Relaxed point defects in Ag2HgSiTe4 (I-42m)

Each is one defect in a periodic cell, named by the atoms that it adds and removes. Nearby atoms may have rearranged, and its site needn't be the most stable one. Unless it was free, the lattice is the bulk crystal's, which may come from another functional.

One interstitial H atom (Ag12HHg6Si6Te24, charge +1), loosely relaxed in r2SCAN:
49
Lattice="3.1618 -9.4855 -6.3245 3.1618 9.4855 -6.3245 9.4855 -3.1618 6.3245" pbc="T T T"
Ag 6.316 -3.103 -9.455
H 8.641 0.527 -8.454
Te 7.722 -4.884 -7.904
Te 4.837 -1.422 -7.867
Te 4.907 4.887 -7.896
Te 11.137 -1.393 -7.808
Te 7.606 1.658 -7.623
Si 6.305 -6.314 -6.346
Hg 9.418 -3.231 -6.314
Si 6.226 -0.059 -6.246
Te 7.863 -7.628 -4.833
Te 4.916 -4.854 -4.801
Te 11.24 -4.841 -4.79
Te 7.78 -1.395 -4.772
Te 14.051 -1.404 -4.815
Te 4.868 1.481 -4.778
Te 4.839 7.755 -4.849
Te 11.246 1.467 -4.734
Te 7.753 4.973 -4.748
Ag 6.681 -9.699 -3.578
Ag 3.164 -6.295 -3.265
Ag 6.321 -3.107 -3.19
Ag 12.647 -3.105 -3.159
Ag 6.328 3.205 -3.183
Ag 9.548 -6.23 -3.105
Ag 3.16 0.047 -3.14
Ag 9.489 0.051 -3.134
Te 10.912 -8.046 -1.563
Te 8.07 -4.505 -1.568
Te 4.585 -1.708 -1.556
Te 1.697 1.762 -1.564
Te 8.033 1.769 -1.561
Te 10.881 4.623 -1.578
Te 10.911 -1.695 -1.543
Si 9.472 -9.433 -0.005
Hg 12.6 -6.343 0.007
Si 3.157 -3.148 -0.03
Si 9.501 -3.117 0.022
Hg 6.346 -0.008 -0.044
Hg 12.607 0.05 -0.027
Si 9.472 3.19 -0.012
Hg 6.539 -6.09 0.206
Te 10.939 -4.551 1.543
Te 8.057 -1.697 1.55
Te 10.932 1.799 1.531
Ag 9.506 0.056 3.11
Ag 9.523 -6.261 3.185
Ag 6.296 -3.049 3.213
Hg 9.436 -3.125 6.248

One interstitial H atom (Ag12HHg6Si6Te24, charge -1), relaxed in r2SCAN:
49
Lattice="3.1618 -9.4855 -6.3245 3.1618 9.4855 -6.3245 9.4855 -3.1618 6.3245" pbc="T T T"
Hg 6.289 -0.026 -12.58
Ag 6.42 -3.095 -9.558
Te 4.845 -1.451 -7.961
Te 7.735 -4.903 -7.923
Te 11.173 -1.415 -7.906
Te 4.928 4.904 -7.911
Te 7.574 1.251 -7.817
Hg 9.346 2.936 -6.646
Hg 9.435 -3.171 -6.418
Si 6.318 -6.298 -6.319
Si 12.628 -0.044 -6.315
Si 5.641 -0.685 -5.675
H 4.755 -1.556 -4.859
Te 11.268 1.498 -4.851
Te 7.868 4.935 -4.887
Te 7.817 -7.7 -4.825
Te 4.951 -4.786 -4.825
Te 11.248 -4.841 -4.836
Te 14.175 -1.322 -4.752
Te 5.006 7.848 -4.788
Te 7.888 -1.39 -4.733
Te 4.924 1.559 -4.737
Ag 12.666 -3.062 -3.253
Ag 9.527 -6.24 -3.183
Ag 6.472 3.305 -3.175
Ag 6.317 -9.262 -3.11
Ag 3.408 -6.294 -3.087
Ag 6.496 -3.148 -3.114
Ag 9.613 0.147 -3.127
Ag 3.175 0.179 -3.092
Te 10.836 -8.143 -1.634
Te 4.592 -1.729 -1.604
Te 10.902 -1.744 -1.566
Te 10.951 4.61 -1.58
Te 8.075 -4.654 -1.466
Te 1.655 1.78 -1.488
Te 8.06 1.758 -1.539
Hg 12.612 -6.431 -0.263
Hg 12.671 -0.031 -0.106
Si 3.183 -3.153 -0.009
Si 9.517 -3.194 0.024
Hg 6.296 -0.038 -0.044
Si 9.518 3.192 -0.026
Te 11.052 -4.555 1.501
Te 8.103 -1.704 1.52
Te 10.994 1.783 1.485
Ag 9.577 -6.263 3.096
Ag 9.555 0.063 3.086
Ag 6.349 -3.102 3.158

One interstitial Cu atom (Ag12CuHg6Si6Te24, charge -1), relaxed in r2SCAN:
49
Lattice="3.1618 -9.4855 -6.3245 3.1618 9.4855 -6.3245 9.4855 -3.1618 6.3245" pbc="T T T"
Ag 6.264 -3.23 -9.557
Ag 9.465 -0.034 -9.53
Ag 6.223 3.127 -9.438
Te 4.908 -1.398 -7.99
Te 7.667 -4.908 -7.857
Te 11.172 -1.514 -7.938
Te 7.742 1.407 -7.896
Te 4.786 4.861 -7.86
Hg 9.388 -3.167 -6.364
Si 6.308 -0.016 -6.368
Si 6.243 -6.318 -6.269
Hg 9.448 3.15 -6.313
Hg 3.408 -2.964 -6.122
Te 11.223 -4.996 -4.889
Te 14.059 -1.453 -4.851
Te 11.168 1.325 -4.869
Te 7.675 -7.719 -4.789
Te 7.672 -1.484 -4.797
Te 4.826 1.324 -4.793
Te 7.659 4.853 -4.822
Te 4.86 7.7 -4.803
Te 4.817 -4.931 -4.729
Cu 11.493 -7.486 -4.002
Ag 12.601 -3.198 -3.279
Ag 12.587 3.062 -3.259
Ag 9.482 -0.142 -3.205
Ag 6.139 3.173 -3.238
Ag 6.142 -3.098 -3.117
Ag 3.203 -0.181 -3.098
Ag 9.364 -6.339 -3.036
Te 8.223 1.931 -1.909
Te 11.028 4.72 -1.681
Te 7.958 -4.577 -1.556
Te 10.886 -1.845 -1.57
Te 1.782 1.685 -1.56
Te 11.021 -7.963 -1.427
Te 4.676 -1.64 -1.317
Si 9.586 3.245 -0.221
Si 9.466 -9.539 -0.104
Si 3.147 -3.154 -0.072
Hg 12.624 -0.142 -0.052
Si 9.489 -3.279 0.023
Hg 0.054 0.006 -0.011
Hg 6.999 0.683 0.459
Te 10.825 1.717 1.441
Te 8.116 -1.803 1.484
Te 10.921 -4.673 1.551
Ag 6.282 -3.169 3.02
Ag 9.471 -0.134 3.276

One interstitial Cu atom (Ag12CuHg6Si6Te24, atomic moments summing to 0.6 μB), relaxed in r2SCAN:
49
Lattice="3.1618 -9.4855 -6.3245 3.1618 9.4855 -6.3245 9.4855 -3.1618 6.3245" pbc="T T T"
Ag 9.41 0.035 -9.519
Ag 6.334 -3.161 -9.394
Te 4.881 -1.396 -7.874
Te 11.164 -1.334 -7.852
Te 4.893 4.931 -7.883
Te 7.795 -4.892 -7.832
Te 7.751 1.461 -7.838
Hg 3.279 3.088 -6.359
Hg 3.202 -9.429 -6.314
Si 6.329 -6.294 -6.311
Hg 3.203 -3.182 -6.289
Hg 9.516 -3.126 -6.274
Si 6.347 -0.018 -6.317
Si 6.32 6.312 -6.303
Te 4.92 -4.877 -4.77
Te 11.244 -4.868 -4.79
Te 7.782 -1.402 -4.763
Te 14.12 -1.389 -4.773
Te 4.942 1.389 -4.757
Te 11.258 1.453 -4.755
Te 7.813 4.926 -4.774
Te 4.864 7.731 -4.774
Te 7.718 -7.694 -4.739
Ag 9.517 -6.29 -3.163
Ag 6.368 -3.142 -3.17
Ag 12.668 -3.123 -3.197
Ag 6.305 3.217 -3.218
Ag 3.184 -6.278 -3.132
Ag 3.164 0.029 -3.145
Ag 9.506 0.042 -3.142
Ag 9.401 6.394 -3.053
Te 4.545 -1.786 -1.578
Te 10.926 -1.725 -1.55
Te 10.98 4.708 -1.567
Te 10.914 -8.032 -1.539
Te 8.058 -4.597 -1.548
Te 1.749 1.763 -1.549
Te 8.094 1.797 -1.528
Si 9.509 -9.463 0.011
Hg 6.365 -6.347 0.006
Si 9.558 -3.213 -0.024
Si 9.537 3.261 -0.034
Hg 6.107 -0.118 0.118
Cu 8.688 0.562 0.671
Te 10.979 -4.601 1.527
Te 10.965 1.75 1.452
Te 8.134 -1.821 1.567
Ag 9.502 -6.262 3.158
Ag 9.517 0.059 3.191

One interstitial Zn atom (Ag12Hg6Si6Te24Zn, charge +2), loosely relaxed in r2SCAN:
49
Lattice="3.1618 -9.4855 -6.3245 3.1618 9.4855 -6.3245 9.4855 -3.1618 6.3245" pbc="T T T"
Ag 9.389 0.002 -9.53
Ag 6.402 -3.134 -9.337
Te 11.123 -1.378 -7.865
Te 7.686 1.398 -7.852
Te 4.859 4.939 -7.917
Te 7.807 -4.949 -7.839
Te 4.828 -1.458 -7.821
Hg 3.601 2.989 -6.395
Si 6.286 -6.324 -6.336
Hg 9.465 -3.138 -6.326
Si 6.341 -0.084 -6.293
Si 12.62 -0.031 -6.312
Hg 9.45 3.014 -6.309
Si 6.289 6.283 -6.275
Te 4.893 -4.893 -4.789
Te 14.133 -1.374 -4.787
Te 7.831 4.915 -4.796
Te 4.828 7.734 -4.8
Te 7.687 -7.68 -4.692
Te 11.177 -4.828 -4.738
Te 7.812 -1.422 -4.721
Te 4.941 1.278 -4.656
Te 11.189 1.365 -4.738
Ag 12.782 -3.169 -3.27
Ag 6.307 3.22 -3.293
Ag 6.394 -3.21 -3.213
Ag 12.571 3.165 -3.203
Ag 3.185 -6.277 -3.121
Ag 9.524 -6.315 -3.111
Ag 3.102 -0.048 -3.058
Ag 9.401 6.384 -3.061
Ag 9.498 0 -2.982
Te 10.892 -8.117 -1.564
Te 4.545 -1.876 -1.606
Te 1.686 1.753 -1.574
Te 10.906 4.647 -1.57
Te 7.99 -4.692 -1.525
Te 10.956 -1.823 -1.426
Te 7.976 1.757 -1.412
Hg 12.625 -12.618 -0.026
Hg 12.603 -6.43 -0.022
Si 9.457 -3.353 0.033
Hg 5.846 0.002 -0.013
Zn 9.522 0.004 -0.001
Si 9.464 3.31 0.025
Te 8.014 -1.746 1.42
Te 10.974 1.786 1.425
Te 10.944 -4.668 1.578
Ag 9.496 0.035 3.064

One interstitial Zn atom (Ag12Hg6Si6Te24Zn), loosely relaxed in r2SCAN:
49
Lattice="3.1618 -9.4855 -6.3245 3.1618 9.4855 -6.3245 9.4855 -3.1618 6.3245" pbc="T T T"
Ag 6.305 -3.103 -9.658
Ag 6.324 3.184 -9.401
Te 7.647 -4.873 -7.99
Te 4.936 -1.391 -7.947
Te 7.808 1.457 -7.853
Te 4.883 4.91 -7.822
Te 11.152 -1.488 -7.694
Si 6.127 -6.198 -6.439
Si 6.348 0.005 -6.357
Hg 9.25 -3.411 -6.154
Si 12.67 0.001 -6.242
Hg 3.393 -2.931 -6.085
Te 7.566 -7.653 -4.978
Te 11.185 -4.997 -4.764
Te 4.859 -4.858 -4.76
Te 7.767 -1.403 -4.762
Te 14.146 -1.435 -4.766
Te 4.919 1.425 -4.81
Te 4.965 7.831 -4.795
Te 11.208 1.423 -4.742
Te 7.824 4.975 -4.739
Zn 9.46 -9.521 -3.467
Ag 12.649 -3.205 -3.281
Ag 9.405 -6.542 -3.221
Ag 6.339 3.201 -3.215
Ag 6.468 -9.42 -3.116
Ag 6.361 -3.156 -3.12
Ag 9.486 0.008 -3.064
Ag 3.198 0.052 -3.118
Ag 12.622 3.148 -3.109
Te 1.615 1.799 -1.679
Te 8.105 -4.69 -1.628
Te 10.978 -1.81 -1.601
Te 4.617 -1.719 -1.537
Te 7.961 1.711 -1.54
Te 10.887 4.609 -1.537
Te 10.96 -7.997 -1.403
Si 9.657 -3.369 -0.083
Hg 0.056 0.001 -0.073
Hg 6.341 -6.271 0.011
Si 3.197 -3.141 0.012
Hg 12.623 -0.044 -0.029
Si 9.455 3.123 -0.046
Hg 6.296 -0.034 0.164
Te 8.189 -1.916 1.347
Te 10.874 1.698 1.506
Te 10.977 -4.654 1.605
Ag 9.269 0 3.057
Ag 6.415 -2.969 3.21

One interstitial Zn atom (Ag12Hg6Si6Te24Zn, charge +1, atomic moments summing to 0.6 μB), relaxed in r2SCAN:
49
Lattice="3.1618 -9.4855 -6.3245 3.1618 9.4855 -6.3245 9.4855 -3.1618 6.3245" pbc="T T T"
Ag 9.396 0.018 -9.534
Ag 6.392 -3.13 -9.345
Te 7.8 -4.957 -7.863
Te 11.129 -1.371 -7.869
Te 4.901 4.929 -7.914
Te 4.82 -1.455 -7.838
Te 7.683 1.389 -7.845
Hg 3.169 -9.437 -6.334
Si 6.301 -6.323 -6.337
Hg 9.449 -3.135 -6.317
Si 6.329 -0.097 -6.295
Si 12.621 -0.021 -6.321
Hg 9.439 3.03 -6.309
Hg 3.551 3.055 -6.277
Si 6.295 6.28 -6.294
Te 4.9 -4.893 -4.798
Te 11.167 -4.82 -4.76
Te 14.114 -1.376 -4.782
Te 7.818 4.913 -4.781
Te 4.847 7.73 -4.794
Te 7.691 -7.676 -4.711
Te 7.793 -1.441 -4.736
Te 11.199 1.382 -4.745
Te 4.971 1.239 -4.641
Ag 12.743 -3.162 -3.256
Ag 6.327 3.187 -3.271
Ag 6.379 -3.203 -3.189
Ag 12.581 3.156 -3.162
Ag 3.194 -6.293 -3.136
Ag 9.53 -6.314 -3.124
Ag 3.069 -0.045 -3.099
Ag 9.408 6.376 -3.054
Ag 9.488 -0.001 -3.037
Te 10.895 -8.115 -1.571
Te 4.507 -1.875 -1.621
Te 1.698 1.754 -1.571
Te 7.973 -4.706 -1.53
Te 10.935 4.671 -1.548
Te 10.93 -1.811 -1.417
Te 7.994 1.746 -1.405
Hg 12.602 -6.427 -0.002
Si 9.438 -3.341 0.015
Hg 5.903 -0.018 -0.049
Zn 9.518 0.011 0.009
Si 9.482 3.312 0.028
Te 8.008 -1.756 1.436
Te 11.005 1.77 1.424
Te 10.917 -4.677 1.553
Ag 9.512 0.035 3.065

One interstitial Be atom (Ag12BeHg6Si6Te24), loosely relaxed in r2SCAN:
49
Lattice="3.1618 -9.4855 -6.3245 3.1618 9.4855 -6.3245 9.4855 -3.1618 6.3245" pbc="T T T"
Ag 9.361 -0.205 -9.579
Ag 6.353 3.153 -9.452
Ag 6.266 -3.387 -9.447
Te 4.895 -1.467 -7.975
Te 11.226 -1.418 -7.949
Te 7.729 1.342 -7.873
Te 4.854 4.841 -7.882
Te 7.777 -5.032 -7.84
Hg 9.407 -3.097 -6.439
Hg 9.429 3.147 -6.384
Si 6.16 -6.203 -6.25
Si 6.273 -0.052 -6.348
Si 6.314 6.274 -6.343
Te 11.227 -4.852 -4.979
Te 11.257 1.431 -4.895
Te 4.737 -4.719 -4.775
Te 7.674 -1.505 -4.796
Te 14.137 -1.393 -4.846
Te 4.852 1.34 -4.771
Te 7.726 4.83 -4.752
Te 4.739 7.588 -4.817
Te 7.19 -7.299 -4.261
Ag 9.63 -0.181 -3.4
Ag 12.722 -3.208 -3.347
Ag 9.677 -6.132 -3.064
Ag 6.379 2.978 -3.139
Ag 6.165 -3.061 -3.022
Ag 3.29 -0.184 -3.038
Te 10.99 -1.857 -1.651
Te 8.338 1.615 -1.66
Te 11.025 4.733 -1.687
Te 10.992 -8.044 -1.566
Te 8.039 -4.575 -1.56
Te 1.815 1.712 -1.55
Te 4.679 -1.644 -1.191
Si 9.575 3.289 -0.221
Si 9.526 -9.482 -0.08
Si 9.623 -3.284 -0.053
Hg 12.701 -0.153 -0.129
Hg 12.648 -6.231 -0.022
Hg 0.069 0.048 -0.024
Be 8.555 0.494 0.575
Te 8.151 -1.765 1.28
Hg 6.509 1.151 1.317
Te 10.765 1.632 1.344
Te 10.991 -4.625 1.563
Ag 6.322 -3.074 3.026
Ag 9.503 -6.368 3.104
Ag 9.434 -0.206 3.21

One interstitial Be atom (Ag12BeHg6Si6Te24, charge +1, atomic moments summing to 0.6 μB), relaxed in r2SCAN:
49
Lattice="3.1618 -9.4855 -6.3245 3.1618 9.4855 -6.3245 9.4855 -3.1618 6.3245" pbc="T T T"
Ag 9.382 -0.004 -9.552
Ag 6.326 -3.215 -9.395
Te 7.82 -4.978 -7.899
Te 4.819 -1.432 -7.901
Te 11.161 -1.355 -7.899
Te 7.706 1.403 -7.858
Te 4.927 4.941 -7.929
Hg 9.486 -3.148 -6.375
Hg 3.157 -9.442 -6.314
Si 6.318 -6.313 -6.341
Si 6.34 -0.098 -6.337
Hg 3.624 3.072 -6.257
Hg 9.441 3.076 -6.318
Si 6.309 6.281 -6.288
Te 4.906 -4.879 -4.815
Te 11.191 -4.779 -4.766
Te 7.784 -1.485 -4.806
Te 14.098 -1.367 -4.786
Te 11.236 1.443 -4.773
Te 7.845 4.934 -4.755
Te 4.823 7.696 -4.788
Te 7.684 -7.663 -4.693
Te 5.032 1.242 -4.647
Ag 3.206 -6.296 -3.161
Ag 9.54 -6.278 -3.161
Ag 6.374 -3.193 -3.187
Ag 12.662 -3.056 -3.183
Ag 9.465 0.021 -3.222
Ag 6.434 3.136 -3.212
Ag 3.101 -0.027 -3.142
Ag 12.606 3.197 -3.145
Te 10.891 -8.063 -1.57
Te 4.505 -1.866 -1.623
Te 10.925 4.704 -1.574
Te 7.996 -4.669 -1.54
Te 1.734 1.721 -1.547
Te 10.858 -1.625 -1.366
Te 8.086 1.625 -1.332
Si 9.469 -9.482 -0.012
Hg 12.631 -6.383 -0.019
Si 9.457 -3.286 -0.006
Hg 5.859 0.003 -0.048
Be 9.524 0.037 0.011
Si 9.492 3.327 0.019
Te 10.943 1.653 1.334
Te 8.11 -1.602 1.367
Te 10.925 -4.643 1.528
Ag 6.332 -3.009 3.185
Ag 9.55 0.061 3.194

One interstitial Na atom (Ag12Hg6NaSi6Te24, charge -1), relaxed in r2SCAN:
49
Lattice="3.1618 -9.4855 -6.3245 3.1618 9.4855 -6.3245 9.4855 -3.1618 6.3245" pbc="T T T"
Ag 6.287 -3.155 -9.523
Ag 9.394 0.023 -9.512
Te 7.816 -4.737 -7.863
Te 4.939 -1.362 -7.924
Te 4.857 4.888 -7.925
Te 7.791 1.487 -7.844
Te 11.178 -1.372 -7.696
Hg 3.279 -3.211 -6.387
Hg 3.212 3.142 -6.394
Si 6.381 -6.168 -6.336
Si 6.356 0.028 -6.331
Hg 9.54 -3.143 -6.185
Te 7.695 -7.664 -4.867
Te 7.723 4.831 -4.874
Te 4.86 7.731 -4.861
Te 11.316 -4.941 -4.804
Te 4.948 -4.791 -4.797
Te 14.206 -1.375 -4.787
Te 4.892 1.417 -4.801
Te 11.321 1.471 -4.766
Te 7.767 -1.36 -4.739
Ag 12.71 -3.125 -3.277
Ag 9.496 -6.379 -3.231
Ag 3.246 -6.24 -3.159
Ag 9.571 0.011 -3.168
Ag 6.202 3.225 -3.206
Ag 6.397 -3.13 -3.104
Ag 3.186 0.025 -3.101
Ag 9.323 6.199 -2.999
Te 8.311 2.057 -1.831
Te 10.974 -8.068 -1.602
Te 8.171 -4.6 -1.589
Te 4.608 -1.73 -1.558
Te 10.991 -1.748 -1.594
Te 1.825 1.929 -1.643
Te 11.131 4.777 -1.531
Si 3.166 -3.163 -0.104
Hg 0.214 0.199 -0.089
Si 9.658 3.28 -0.117
Si 9.588 -9.443 0.032
Hg 6.448 -6.305 -0.031
Si 9.686 -3.268 -0.014
Na 7.163 0.447 0.291
Te 11.16 -4.666 1.468
Te 10.941 1.733 1.451
Te 8.262 -2.068 1.615
Hg 5.208 -1.224 1.59
Ag 9.439 -0.012 2.986
Ag 9.569 -6.208 3.092

One interstitial Na atom (Ag12Hg6NaSi6Te24, atomic moments summing to 0.6 μB), loosely relaxed in r2SCAN:
49
Lattice="3.1618 -9.4855 -6.3245 3.1618 9.4855 -6.3245 9.4855 -3.1618 6.3245" pbc="T T T"
Ag 6.343 -3.169 -9.479
Te 4.797 4.773 -7.956
Te 7.803 -4.871 -7.882
Te 4.92 -1.405 -7.926
Te 7.813 1.349 -7.941
Te 11.222 -1.463 -7.825
Si 6.352 -0.004 -6.357
Si 6.227 6.2 -6.439
Si 6.358 -6.226 -6.298
Hg 9.462 -3.172 -6.284
Hg 3.249 -3.134 -6.338
Te 11.328 -4.893 -4.871
Te 7.724 4.833 -4.881
Te 4.842 7.689 -4.892
Te 4.903 -4.809 -4.8
Te 7.804 -1.369 -4.775
Te 14.175 -1.375 -4.84
Te 4.953 1.444 -4.814
Te 11.281 1.449 -4.845
Te 7.693 -7.558 -4.657
Ag 6.378 -9.632 -3.284
Ag 12.74 -3.131 -3.275
Ag 3.265 -6.324 -3.159
Ag 6.376 -3.101 -3.186
Ag 3.247 0.023 -3.186
Ag 9.581 0.047 -3.175
Ag 6.371 3.155 -3.152
Ag 9.565 -6.168 -3.095
Te 11.001 4.721 -1.675
Te 10.967 -8.035 -1.592
Te 4.503 -1.84 -1.586
Te 10.956 -1.789 -1.625
Te 8.151 1.771 -1.594
Te 8.055 -4.538 -1.521
Te 1.861 1.768 -1.54
Si 9.616 3.226 -0.181
Hg 6.338 -6.382 -0.088
Hg 12.622 -0.108 -0.051
Si 9.539 -9.475 -0.043
Si 9.602 -3.202 -0.007
Hg 5.359 -0.992 1.076
Na 7.568 1.232 1.291
Te 10.982 1.773 1.442
Te 11.053 -4.617 1.5
Te 8.292 -1.804 1.603
Ag 6.246 -3.106 3.023
Ag 9.538 -6.282 3.087
Ag 9.656 0.051 3.213
Hg 9.534 -3.097 6.215

One interstitial Na atom (Ag32Hg16NaSi16Te64, charge +1), relaxed in r2SCAN:
129
Lattice="12.6474 12.6474 0 -12.6474 12.6474 0 0 12.6474 12.649" pbc="T T T"
Hg -0.043 6.322 0.008
Si -3.165 9.478 0.001
Hg -6.335 12.616 0.01
Si -9.534 15.757 0.003
Si 9.481 15.8 0.004
Hg 6.311 18.968 0.007
Si 3.158 22.127 0.004
Hg -0.006 25.297 0.055
Te 1.728 4.59 1.529
Te 4.6 8.053 1.549
Te -4.592 10.908 1.545
Te 1.729 10.906 1.539
Te 8.062 10.941 1.512
Te -8.045 14.383 1.536
Te -1.732 14.378 1.544
Te -4.592 17.246 1.538
Te 1.754 17.245 1.548
Te 8.058 17.239 1.539
Te -1.702 20.709 1.517
Te 4.6 20.709 1.546
Te -1.728 8.06 1.552
Te 4.601 14.403 1.558
Te 10.915 14.379 1.559
Na -4.886 20.408 1.629
Te 1.732 23.556 1.554
Ag 3.137 12.687 3.112
Ag 0.041 15.791 3.125
Ag 0.007 3.182 3.177
Ag -3.155 6.335 3.152
Ag -6.317 9.499 3.175
Ag 0 9.502 3.175
Ag -9.468 12.663 3.154
Ag -3.156 12.65 3.154
Ag 9.485 12.673 3.18
Ag -6.322 15.831 3.179
Ag 6.341 15.841 3.181
Ag -9.482 18.968 3.165
Ag 3.186 18.996 3.162
Ag 0.016 22.139 3.191
Ag 6.27 9.611 3.292
Ag -3.031 18.922 3.286
Te 1.422 7.733 4.774
Te -1.437 11.209 4.782
Te 4.808 11.27 4.834
Te -4.899 14.059 4.771
Te 1.434 14.065 4.793
Te 7.754 14.076 4.794
Te -1.372 17.448 4.832
Te -7.766 17.526 4.788
Te 4.887 17.533 4.791
Te 11.208 17.53 4.781
Te -4.857 20.426 4.825
Te 1.441 20.389 4.79
Te 7.753 20.384 4.777
Te -1.412 23.88 4.768
Te 4.886 23.854 4.778
Te 1.439 26.717 4.776
Si -0.006 12.638 6.324
Hg -3.212 15.776 6.349
Hg 3.152 15.811 6.319
Si -6.333 18.962 6.313
Si 0.009 18.968 6.333
Si 6.323 18.965 6.328
Hg -9.526 22.09 6.348
Hg 3.152 22.143 6.326
Hg 9.47 22.125 6.311
Si -6.324 25.3 6.337
Si 0.011 25.301 6.331
Si 6.315 25.284 6.321
Hg 3.136 28.437 6.344
Hg -3.161 28.454 6.331
Si -0.009 31.606 6.325
Hg -3.084 22.218 6.394
Te 1.442 11.225 7.868
Te -1.423 14.081 7.863
Te 4.889 14.075 7.869
Te 1.431 17.538 7.875
Te -4.885 17.557 7.865
Te 7.779 17.557 7.87
Te -7.743 20.401 7.861
Te -1.424 20.396 7.877
Te 4.909 20.418 7.86
Te 11.214 20.399 7.858
Te -4.892 23.869 7.885
Te 1.44 23.869 7.876
Te 7.764 23.865 7.86
Te -1.426 26.724 7.87
Te 4.901 26.727 7.866
Te 1.444 30.198 7.871
Ag 3.134 19.051 9.444
Ag -6.248 28.432 9.434
Ag 0.028 9.478 9.451
Ag -3.173 12.681 9.468
Ag -6.307 15.827 9.47
Ag 0.006 15.819 9.482
Ag -9.474 18.992 9.496
Ag -3.154 18.991 9.506
Ag 9.49 19.008 9.505
Ag -6.312 22.143 9.491
Ag 0.02 22.148 9.488
Ag 6.356 22.146 9.481
Ag -9.478 25.307 9.495
Ag -3.149 25.317 9.504
Ag 3.168 25.323 9.491
Ag 0.027 28.467 9.468
Te 4.476 17.108 10.958
Te 1.695 14.336 11.107
Te -1.733 17.219 11.104
Te -4.598 20.692 11.113
Te 1.726 20.693 11.126
Te 8.048 20.697 11.137
Te -8.06 23.55 11.103
Te -1.728 23.549 11.106
Te 4.602 23.554 11.094
Te 10.967 23.599 11.061
Te -4.593 27.015 11.126
Te 1.731 27.022 11.113
Te 8.051 27.017 11.104
Te -1.721 29.879 11.091
Te 4.601 29.878 11.099
Te 1.727 33.345 11.106
Hg 6.06 18.728 12.538
Si 3.162 22.143 12.64
Si 9.547 22.194 12.59
Hg -0.008 25.295 12.633
Hg 6.264 25.341 12.619
Si -3.146 28.454 12.639
Si 3.168 28.459 12.645
Hg 0.034 31.573 12.62

One interstitial Ni atom (Ag12Hg6NiSi6Te24, charge +2), relaxed in r2SCAN:
49
Lattice="3.1618 -9.4855 -6.3245 3.1618 9.4855 -6.3245 9.4855 -3.1618 6.3245" pbc="T T T"
Ag 6.416 -3.089 -9.428
Te 7.743 -4.986 -7.899
Te 11.193 -1.507 -7.883
Te 4.868 -1.441 -7.869
Te 7.743 1.398 -7.89
Te 4.833 4.885 -7.847
Hg 9.25 -3.098 -6.468
Hg 3.391 2.842 -6.507
Si 6.291 -6.37 -6.308
Hg 3.181 -3.179 -6.284
Si 12.61 -0.058 -6.342
Si 6.339 -0.044 -6.333
Hg 9.444 3.092 -6.338
Si 6.323 6.274 -6.294
Te 7.809 -7.719 -4.783
Te 4.909 -4.894 -4.776
Te 11.28 -4.712 -4.778
Te 14.141 -1.384 -4.831
Te 11.248 1.436 -4.82
Te 7.812 4.894 -4.787
Te 4.944 7.772 -4.787
Te 7.754 -1.426 -4.74
Te 4.945 1.333 -4.717
Ni 12.004 -6.989 -4.184
Ag 6.388 -9.454 -3.172
Ag 9.626 -6.24 -3.179
Ag 9.496 0.064 -3.2
Ag 6.364 3.175 -3.237
Ag 12.628 3.178 -3.162
Ag 3.165 -6.284 -3.127
Ag 6.354 -3.182 -3.13
Ag 12.738 -3.018 -3.108
Ag 3.137 -0.005 -3.087
Te 10.949 -8.051 -1.603
Te 10.859 -1.707 -1.555
Te 7.955 1.65 -1.574
Te 8.055 -4.655 -1.546
Te 4.568 -1.789 -1.548
Te 1.653 1.692 -1.531
Te 10.831 4.488 -1.509
Si 9.495 -3.218 0.015
Hg 6.281 -0.097 0.016
Si 9.374 3.015 0.005
Hg 12.573 6.194 -0.016
Te 11.106 1.735 1.535
Te 10.949 -4.611 1.556
Te 8.109 -1.741 1.551
Ag 9.575 0.101 3.129
Ag 6.387 -3.167 3.175

One interstitial Ni atom (Ag12Hg6NiSi6Te24, charge +4), relaxed in r2SCAN:
49
Lattice="3.1618 -9.4855 -6.3245 3.1618 9.4855 -6.3245 9.4855 -3.1618 6.3245" pbc="T T T"
Ag 6.31 -3.133 -9.578
Ag 9.42 0.012 -9.532
Te 7.652 -4.989 -8.028
Te 4.946 -1.37 -7.974
Te 11.36 -1.204 -8.042
Te 7.788 1.477 -7.885
Te 4.891 4.922 -7.86
Si 6.232 -6.378 -6.449
Si 6.354 0.019 -6.363
Hg 3.2 3.143 -6.338
Hg 9.469 3.169 -6.31
Si 12.645 0.033 -6.173
Hg 9.039 -3.566 -6.081
Hg 3.494 -2.778 -6.054
Te 4.884 -4.922 -4.825
Te 11.232 -4.819 -4.822
Te 7.824 -1.383 -4.808
Te 4.904 1.392 -4.813
Te 7.776 4.923 -4.8
Te 4.895 7.781 -4.831
Te 7.726 -7.723 -4.72
Te 14.135 -1.395 -4.744
Te 11.192 1.478 -4.73
Ni 9.53 -9.487 -3.448
Ag 6.346 3.146 -3.264
Ag 9.509 -6.257 -3.225
Ag 6.343 -3.145 -3.235
Ag 12.646 -3.102 -3.179
Ag 3.129 0.003 -3.192
Ag 3.176 -6.261 -3.1
Ag 9.484 0.038 -3.087
Ag 12.638 3.17 -3.098
Ag 9.44 6.332 -3.14
Te 10.755 -8.192 -1.721
Te 8.008 -4.614 -1.583
Te 4.633 -1.685 -1.589
Te 10.934 -1.699 -1.555
Te 1.605 1.656 -1.598
Te 10.857 4.594 -1.565
Te 7.944 1.705 -1.546
Si 9.483 -3.174 -0.096
Si 3.192 -3.132 -0.025
Hg 6.284 -0.025 0.02
Si 9.417 3.131 -0.041
Hg 12.562 6.265 -0.004
Te 10.852 -4.607 1.535
Te 10.912 1.755 1.478
Te 8.063 -1.74 1.637
Ag 9.52 0.058 3.091
